Relaxed structures from a DFT study of the gas-phase reaction MoOF4 + SiF(OSiH3)3 → Mo(OSi(OSiH3)3)F5; second reactant: a molecular model of a fluoride, surface modeled: silica

They can include metastable forms and fragments. Learned potentials proposed many of the starting structures.

A free molecule (5 F, 9 H, 1 Mo, 4 O and 4 Si atoms, singlet), relaxed in ωB97X-D3(BJ):
23
pbc="F F F"
Mo 0.248 -1.405 2.159
F 1.908 -1.093 2.854
F 0.197 -3.029 3.017
F 1.005 -2.331 0.751
F -0.476 -0.58 3.616
F -1.445 -1.806 1.553
O 0.255 0.07 1.135
Si 0.028 0.682 -0.416
O 1.182 0.049 -1.323
Si 2.716 -0.57 -1.288
H 2.677 -1.961 -1.789
H 3.561 0.268 -2.172
H 3.233 -0.519 0.1
O 0.129 2.277 -0.307
Si -0.898 3.563 -0.148
H -1.857 3.296 0.953
H -1.633 3.766 -1.419
H -0.072 4.751 0.164
O -1.436 0.222 -0.882
Si -2.171 -1.13 -1.5
H -2.461 -0.877 -2.932
H -3.43 -1.353 -0.758
H -1.259 -2.291 -1.367
